Relaxed structures from a DFT study of Pt on Si's site at the 30° Shockley partial in Si (Fd-3m)

They can include metastable forms and reference structures, such as a clean host or a free molecule. Learned potentials proposed many of the starting structures, and made any amorphous part.

The defect in the dipole's cell (PtSi575), relaxed in r2SCAN:
576
Lattice="20.5541 -18.8822 0.9265 19.5229 18.8822 -0.7957 0 0 15.3992" pbc="T T T"
Si 11.991 9.034 -0.317
Si 27.57 9.813 -0.262
Si 25.385 6.666 -0.166
Si 25.363 9.015 -0.181
Si 14.231 9.816 -0.205
Si 14.254 12.186 -0.188
Si 16.55 3.533 -0.081
Si 23.229 3.529 -0.059
Si 16.499 5.89 -0.149
Si 23.173 5.881 -0.118
Si 18.725 6.669 -0.12
Si 18.706 9.026 -0.139
Si 20.93 9.807 -0.133
Si 20.938 12.164 -0.108
Si 23.158 12.948 -0.133
Si 16.497 12.959 -0.121
Si 16.552 15.32 -0.052
Si 23.192 15.305 -0.07
Si 21.021 2.74 -0.038
Si 18.796 16.108 -0.024
Si 12.379 -0.412 0.142
Si 18.915 -0.398 0.088
Si 14.55 0.389 0.072
Si 21.12 0.386 0.074
Si 12.422 -2.781 0.266
Si 25.775 -2.731 0.269
Si 28.09 -6.65 0.409
Si 10.288 -6.038 0.434
Si 10.284 -3.729 0.435
Si 30.321 -5.82 0.513
Si 30.33 -3.423 0.456
Si 8.05 -6.735 0.555
Si 5.877 -2.776 0.669
Si 32.593 -2.685 0.771
Si 5.95 -0.394 0.845
Si 3.786 0.409 0.935
Si 32.81 -0.3 1.006
Si 39.531 -0.405 1.069
Si 37.334 0.403 1.113
Si 4.064 2.764 1.158
Si 6.333 3.53 1.241
Si 6.378 5.895 1.318
Si 33.118 3.584 1.402
Si 33.124 5.931 1.466
Si 8.627 6.65 1.519
Si 30.963 2.685 1.631
Si 28.706 6.696 1.611
Si 28.692 9.039 1.633
Si 10.874 9.847 1.581
Si 9.185 -0.626 1.716
Si 10.95 2.694 1.681
Si 13.136 5.881 1.682
Si 26.507 5.886 1.746
Si 15.355 9.035 1.734
Si 13.174 3.517 1.764
Si 26.557 3.533 1.807
Si 19.843 5.881 1.814
Si 15.366 6.671 1.759
Si 22.06 6.663 1.806
Si 22.038 9.016 1.788
Si 17.588 9.813 1.781
Si 24.254 9.797 1.752
Si 24.254 12.146 1.773
Si 17.604 12.173 1.806
Si 19.835 12.955 1.824
Si 17.68 2.744 1.867
Si 24.354 2.744 1.866
Si 19.898 3.526 1.875
Si 19.884 15.312 1.893
Si 22.111 16.106 1.878
Si 15.597 -0.401 2.045
Si 22.273 -0.401 1.988
Si 11.245 0.367 2.038
Si 17.802 0.391 2.01
Si 24.479 0.391 1.962
Si 17.965 -16.11 2.083
Si 20.192 -15.316 2.07
Si 20.243 -12.957 2.146
Si 20.179 -3.536 2.118
Si 15.725 -2.755 2.13
Si 22.397 -2.753 2.127
Si 28.967 -0.25 2.102
Si 15.818 -12.17 2.195
Si 22.474 -12.172 2.165
Si 15.818 -9.818 2.225
Si 22.494 -9.809 2.197
Si 18.035 -9.03 2.19
Si 24.729 -9.025 2.246
Si 18.014 -6.676 2.179
Si 24.725 -6.657 2.229
Si 13.57 -5.909 2.241
Si 20.232 -5.891 2.172
Si 13.527 -3.556 2.192
Si 26.934 -3.475 2.234
Si 11.388 -9.072 2.345
Si 26.962 -5.856 2.309
Si 9.17 -2.887 2.326
Si 29.185 -2.639 2.336
Si 29.201 -9.848 2.405
Si 11.376 -6.733 2.369
Pt 31.146 0.476 2.438
Si 31.444 -6.651 2.468
Si 6.944 -5.962 2.498
Si 6.961 -3.622 2.543
Si 33.687 -5.881 2.644
Si 33.722 -3.506 2.706
Si 7.255 0.364 2.693
Si 35.989 -2.761 2.799
Si 2.714 -0.407 2.852
Si 0.523 0.401 2.9
Si 36.159 -0.396 2.994
Si 33.954 0.445 3.071
Si 7.478 2.706 3.148
Si 34.195 2.794 3.299
Si 32.023 6.696 3.414
Si 9.748 3.434 3.537
Si 29.818 3.614 3.515
Si 9.753 5.826 3.478
Si 29.8 5.951 3.52
Si 11.991 9.034 3.533
Si 11.988 6.652 3.579
Si 14.227 9.826 3.643
Si 27.585 9.8 3.583
Si 14.318 2.736 3.73
Si 27.65 2.755 3.744
Si 16.494 5.885 3.7
Si 23.183 5.881 3.729
Si 18.721 6.667 3.73
Si 25.395 6.67 3.678
Si 18.705 9.025 3.709
Si 25.369 9.02 3.665
Si 20.93 9.808 3.715
Si 14.244 12.199 3.659
Si 20.944 12.165 3.738
Si 23.167 12.95 3.713
Si 16.489 12.965 3.728
Si 21.027 2.741 3.809
Si 16.544 3.527 3.77
Si 23.236 3.527 3.787
Si 16.537 15.326 3.799
Si 23.214 15.308 3.774
Si 18.779 16.111 3.827
Si 18.956 -0.397 3.926
Si 25.496 -0.402 3.942
Si 21.16 0.388 3.911
Si 27.663 0.392 3.928
Si 21.275 -16.114 3.988
Si 16.884 -15.308 4.032
Si 23.518 -15.32 4.016
Si 19.056 -2.751 4.032
Si 12.227 -0.43 4.047
Si 14.439 0.386 3.952
Si 16.916 -12.955 4.104
Si 23.576 -12.961 4.092
Si 19.136 -12.17 4.079
Si 19.145 -9.815 4.111
Si 21.369 -9.033 4.118
Si 21.35 -6.677 4.105
Si 16.901 -5.895 4.105
Si 23.575 -5.898 4.137
Si 16.848 -3.542 4.054
Si 23.525 -3.543 4.074
Si 12.415 -2.777 4.123
Si 25.742 -2.745 4.121
Si 25.818 -12.186 4.16
Si 12.505 -9.849 4.238
Si 25.845 -9.818 4.184
Si 14.71 -9.038 4.16
Si 14.691 -6.687 4.154
Si 28.084 -9.036 4.301
Si 28.093 -6.654 4.26
Si 10.245 -5.92 4.29
Si 10.226 -3.558 4.298
Si 30.343 -3.448 4.312
Si 8.048 -6.734 4.405
Si 30.329 -5.836 4.362
Si 5.918 -2.795 4.51
Si 32.619 -2.72 4.644
Si 6.131 -0.432 4.631
Si 3.923 0.391 4.736
Si 39.451 -0.4 4.922
Si 30.807 0.579 4.866
Si 32.902 -0.382 5.032
Si 37.242 0.403 4.971
Si 4.084 2.755 4.996
Si 6.346 3.52 5.073
Si 6.386 5.889 5.159
Si 33.112 3.605 5.252
Si 33.129 5.942 5.322
Si 30.911 2.844 5.412
Si 8.631 6.648 5.364
Si 10.875 9.844 5.432
Si 10.924 2.68 5.545
Si 13.127 5.871 5.534
Si 28.708 6.685 5.489
Si 28.695 9.03 5.493
Si 13.16 3.502 5.618
Si 26.5 5.897 5.603
Si 15.36 6.665 5.607
Si 15.353 9.03 5.578
Si 22.037 9.015 5.636
Si 17.588 9.809 5.628
Si 24.254 9.794 5.6
Si 24.25 12.143 5.626
Si 17.607 12.17 5.648
Si 17.685 2.745 5.713
Si 24.344 2.745 5.724
Si 19.901 3.527 5.722
Si 26.541 3.549 5.659
Si 19.845 5.882 5.661
Si 22.062 6.663 5.651
Si 19.838 12.954 5.668
Si 19.89 15.313 5.73
Si 22.12 16.108 5.715
Si 28.901 -0.381 5.809
Si 17.828 0.392 5.831
Si 17.945 -16.116 5.943
Si 20.177 -15.321 5.926
Si 15.632 -0.401 5.85
Si 22.237 -0.402 5.874
Si 24.428 0.392 5.864
Si 20.232 -12.963 5.997
Si 15.818 -12.161 6.044
Si 22.462 -12.176 6.017
Si 22.484 -9.817 6.047
Si 18.036 -9.028 6.041
Si 18.012 -6.675 6.033
Si 20.23 -5.892 6.024
Si 13.534 -3.559 6.04
Si 20.174 -3.538 5.97
Si 15.73 -2.756 5.972
Si 22.39 -2.755 5.98
Si 11.092 0.347 5.988
Si 15.819 -9.811 6.076
Si 24.717 -9.039 6.097
Si 24.708 -6.677 6.077
Si 13.575 -5.913 6.083
Si 26.904 -3.525 6.08
Si 11.388 -9.077 6.168
Si 11.379 -6.738 6.168
Si 26.94 -5.888 6.156
Si 29.133 -2.709 6.163
Si 29.201 -9.85 6.253
Si 31.445 -6.655 6.323
Si 9.144 -2.877 6.303
Si 6.938 -5.965 6.351
Si 6.945 -3.627 6.421
Si 33.689 -5.89 6.51
Si 33.729 -3.521 6.584
Si 2.762 -0.403 6.638
Si 7.095 0.393 6.644
Si 35.991 -2.76 6.664
Si 0.563 0.4 6.692
Si 36.147 -0.396 6.911
Si 9.144 -0.624 6.957
Si 33.943 0.426 7.02
Si 7.449 2.723 7.017
Si 34.156 2.786 7.156
Si 9.746 5.831 7.331
Si 32.024 6.716 7.269
Si 9.733 3.442 7.392
Si 29.839 3.556 7.4
Si 29.824 5.91 7.396
Si 11.985 6.651 7.43
Si 11.993 9.031 7.382
Si 27.573 9.808 7.427
Si 16.5 5.891 7.548
Si 25.384 6.671 7.532
Si 25.363 9.018 7.517
Si 14.232 9.813 7.492
Si 14.259 12.18 7.508
Si 14.332 2.737 7.577
Si 27.652 2.766 7.582
Si 16.552 3.533 7.618
Si 23.227 3.531 7.641
Si 23.174 5.883 7.581
Si 18.726 6.668 7.578
Si 18.706 9.025 7.558
Si 20.931 9.806 7.564
Si 20.939 12.163 7.587
Si 23.159 12.948 7.563
Si 16.501 12.954 7.575
Si 16.56 15.313 7.643
Si 23.193 15.304 7.625
Si 27.796 0.418 7.717
Si 21.018 2.741 7.662
Si 18.802 16.107 7.672
Si 21.286 -16.116 7.828
Si 12.381 -0.412 7.842
Si 18.911 -0.398 7.791
Si 25.6 -0.398 7.774
Si 14.553 0.389 7.772
Si 21.114 0.387 7.779
Si 16.858 -15.316 7.889
Si 23.528 -15.325 7.854
Si 23.58 -12.966 7.935
Si 19.129 -12.174 7.931
Si 16.84 -3.538 7.907
Si 23.527 -3.539 7.924
Si 19.049 -2.751 7.884
Si 16.907 -12.959 7.956
Si 25.823 -12.195 8.004
Si 19.144 -9.817 7.962
Si 25.844 -9.826 8.032
Si 14.706 -9.034 8.012
Si 21.368 -9.034 7.969
Si 14.682 -6.684 8.007
Si 21.352 -6.677 7.956
Si 16.893 -5.892 7.957
Si 23.578 -5.896 7.986
Si 12.423 -2.781 7.965
Si 25.75 -2.749 7.968
Si 12.492 -9.821 8.092
Si 28.085 -6.662 8.109
Si 10.289 -6.04 8.132
Si 10.284 -3.73 8.133
Si 28.082 -9.042 8.151
Si 8.052 -6.739 8.248
Si 30.321 -5.838 8.211
Si 30.323 -3.448 8.159
Si 5.878 -2.778 8.365
Si 32.596 -2.715 8.511
Si 5.951 -0.395 8.536
Si 3.787 0.409 8.621
Si 39.556 -0.407 8.749
Si 37.368 0.399 8.791
Si 32.811 -0.372 8.949
Si 4.066 2.763 8.854
Si 6.334 3.529 8.939
Si 6.378 5.894 9.017
Si 33.114 3.611 9.123
Si 33.132 5.948 9.173
Si 8.626 6.648 9.218
Si 28.697 6.721 9.317
Si 28.687 9.056 9.334
Si 10.876 9.841 9.281
Si 9.183 -0.627 9.414
Si 10.95 2.694 9.38
Si 30.907 2.873 9.357
Si 13.136 5.881 9.382
Si 26.503 5.898 9.449
Si 15.357 9.032 9.432
Si 13.174 3.517 9.464
Si 26.545 3.546 9.51
Si 19.843 5.883 9.514
Si 15.367 6.669 9.458
Si 22.061 6.664 9.507
Si 22.038 9.017 9.488
Si 17.59 9.809 9.48
Si 24.255 9.799 9.452
Si 24.254 12.147 9.472
Si 17.609 12.168 9.503
Si 19.839 12.952 9.522
Si 17.681 2.745 9.568
Si 24.347 2.746 9.569
Si 19.899 3.527 9.577
Si 19.89 15.309 9.588
Si 22.116 16.105 9.575
Si 15.599 -0.4 9.748
Si 22.263 -0.4 9.701
Si 28.822 -0.377 9.695
Si 11.243 0.366 9.737
Si 17.805 0.392 9.715
Si 24.463 0.392 9.679
Si 17.967 -16.115 9.781
Si 20.191 -15.318 9.768
Si 20.24 -12.961 9.844
Si 20.177 -3.536 9.819
Si 15.726 -2.754 9.831
Si 22.394 -2.753 9.829
Si 15.821 -12.156 9.897
Si 22.47 -12.178 9.864
Si 15.822 -9.808 9.926
Si 22.486 -9.819 9.896
Si 18.037 -9.026 9.89
Si 24.719 -9.04 9.945
Si 18.015 -6.673 9.88
Si 24.708 -6.678 9.927
Si 13.571 -5.906 9.941
Si 20.232 -5.89 9.872
Si 13.528 -3.553 9.892
Si 26.9 -3.527 9.932
Si 11.387 -9.065 10.046
Si 26.939 -5.89 10.007
Si 9.169 -2.887 10.024
Si 29.124 -2.705 10.016
Si 30.892 0.612 9.963
Si 29.201 -9.851 10.104
Si 11.376 -6.728 10.069
Si 31.45 -6.659 10.167
Si 6.946 -5.967 10.196
Si 6.962 -3.625 10.241
Si 33.7 -5.905 10.35
Si 33.748 -3.541 10.413
Si 7.249 0.363 10.391
Si 36.016 -2.773 10.499
Si 2.732 -0.408 10.543
Si 0.549 0.401 10.585
Si 36.299 -0.418 10.705
Si 34.136 0.387 10.775
Si 7.477 2.704 10.848
Si 34.206 2.766 10.99
Si 32.029 6.718 11.119
Si 9.747 3.433 11.236
Si 9.752 5.825 11.178
Si 29.791 6.022 11.247
Si 11.992 9.034 11.235
Si 29.798 3.714 11.25
Si 11.987 6.651 11.28
Si 14.231 9.815 11.346
Si 27.584 9.803 11.291
Si 14.318 2.737 11.431
Si 27.658 2.771 11.433
Si 16.494 5.886 11.401
Si 23.183 5.883 11.432
Si 18.721 6.667 11.43
Si 25.393 6.675 11.382
Si 18.706 9.025 11.41
Si 25.368 9.024 11.368
Si 20.931 9.808 11.415
Si 14.254 12.184 11.363
Si 20.945 12.165 11.439
Si 23.168 12.95 11.414
Si 16.498 12.953 11.429
Si 21.029 2.743 11.513
Si 16.544 3.527 11.471
Si 23.237 3.529 11.492
Si 16.554 15.311 11.497
Si 23.215 15.308 11.475
Si 18.794 16.106 11.526
Si 18.961 -0.394 11.634
Si 25.534 -0.395 11.644
Si 21.167 0.39 11.625
Si 27.709 0.406 11.598
Si 21.283 -16.114 11.683
Si 16.889 -15.312 11.73
Si 23.523 -15.32 11.713
Si 19.058 -2.748 11.734
Si 12.225 -0.43 11.747
Si 14.437 0.386 11.652
Si 16.92 -12.956 11.802
Si 23.579 -12.961 11.791
Si 19.139 -12.17 11.778
Si 19.147 -9.813 11.811
Si 21.371 -9.031 11.818
Si 21.352 -6.675 11.806
Si 16.904 -5.891 11.806
Si 23.577 -5.896 11.837
Si 16.85 -3.538 11.756
Si 23.527 -3.539 11.776
Si 12.415 -2.776 11.823
Si 25.747 -2.744 11.821
Si 25.82 -12.186 11.859
Si 12.51 -9.834 11.941
Si 25.845 -9.818 11.884
Si 14.714 -9.027 11.861
Si 14.694 -6.679 11.854
Si 28.085 -9.037 12.002
Si 28.094 -6.657 11.957
Si 10.244 -5.917 11.991
Si 10.224 -3.556 11.998
Si 30.346 -3.447 11.996
Si 8.047 -6.732 12.109
Si 30.332 -5.835 12.054
Si 5.919 -2.797 12.209
Si 32.638 -2.735 12.331
Si 6.129 -0.433 12.334
Si 3.921 0.39 12.44
Si 30.956 0.606 12.423
Si 39.525 -0.409 12.624
Si 33.019 -0.405 12.667
Si 37.348 0.401 12.667
Si 4.084 2.756 12.696
Si 6.347 3.52 12.774
Si 33.144 3.614 12.938
Si 6.386 5.89 12.859
Si 33.145 5.95 13.015
Si 30.947 2.857 13.072
Si 8.632 6.649 13.065
Si 10.874 9.85 13.133
Si 10.922 2.68 13.246
Si 13.126 5.871 13.235
Si 28.707 6.699 13.22
Si 28.693 9.042 13.211
Si 13.158 3.502 13.318
Si 26.503 5.898 13.304
Si 15.36 6.664 13.31
Si 15.354 9.028 13.283
Si 22.037 9.016 13.337
Si 17.588 9.808 13.331
Si 24.253 9.796 13.303
Si 24.25 12.144 13.329
Si 29.019 -0.342 13.448
Si 17.684 2.746 13.414
Si 24.354 2.745 13.427
Si 19.9 3.528 13.423
Si 26.55 3.549 13.357
Si 19.844 5.883 13.362
Si 22.061 6.664 13.353
Si 17.608 12.168 13.354
Si 19.839 12.953 13.371
Si 19.893 15.311 13.436
Si 22.121 16.108 13.419
Si 17.825 0.393 13.533
Si 17.97 -16.112 13.634
Si 20.194 -15.314 13.622
Si 15.63 -0.401 13.55
Si 22.272 -0.397 13.581
Si 24.479 0.394 13.577
Si 20.241 -12.957 13.696
Si 15.831 -12.152 13.741
Si 22.47 -12.17 13.716
Si 22.49 -9.81 13.746
Si 18.042 -9.022 13.741
Si 18.017 -6.67 13.734
Si 20.235 -5.887 13.726
Si 13.533 -3.558 13.741
Si 20.181 -3.533 13.672
Si 15.73 -2.755 13.672
Si 22.399 -2.75 13.684
Si 11.089 0.348 13.688
Si 15.826 -9.804 13.775
Si 24.724 -9.03 13.797
Si 24.719 -6.666 13.776
Si 13.575 -5.91 13.784
Si 26.925 -3.504 13.776
Si 29.161 -2.681 13.848
Si 11.388 -9.071 13.871
Si 11.378 -6.734 13.87
Si 26.953 -5.873 13.853
Si 29.202 -9.848 13.954
Si 31.444 -6.645 14.023
Si 9.143 -2.876 14.004
Si 6.937 -5.964 14.055
Si 6.943 -3.626 14.123
Si 33.693 -5.895 14.207
Si 33.739 -3.527 14.271
Si 7.091 0.392 14.347
Si 36.005 -2.767 14.353
Si 2.769 -0.404 14.354
Si 0.573 0.4 14.416
Si 36.24 -0.409 14.57
Si 34.07 0.433 14.613
Si 9.141 -0.623 14.66
Si 7.448 2.723 14.718
Si 34.195 2.792 14.837
Si 9.746 5.832 15.032
Si 32.031 6.711 14.963
Si 9.732 3.442 15.092
Si 29.89 3.49 15.103
Si 29.847 5.871 15.102
Si 11.984 6.653 15.13
Si 14.331 2.737 15.277
Si 27.676 2.767 15.273
Si 27.937 0.437 15.43
Si 21.291 -16.114 15.53
Si 25.695 -0.381 15.484
Si 16.886 -15.305 15.578
Si 23.531 -15.323 15.556
Si 23.583 -12.962 15.636
Si 19.14 -12.167 15.63
Si 16.841 -3.538 15.606
Si 23.545 -3.526 15.624
Si 19.049 -2.751 15.584
Si 16.919 -12.951 15.652
Si 25.825 -12.19 15.705
Si 19.151 -9.811 15.662
Si 25.848 -9.82 15.732
Si 14.707 -9.036 15.711
Si 21.376 -9.026 15.669
Si 14.682 -6.686 15.707
Si 21.362 -6.668 15.656
Si 16.893 -5.892 15.657
Si 23.59 -5.884 15.686
Si 12.494 -9.823 15.79
Si 28.085 -9.034 15.852
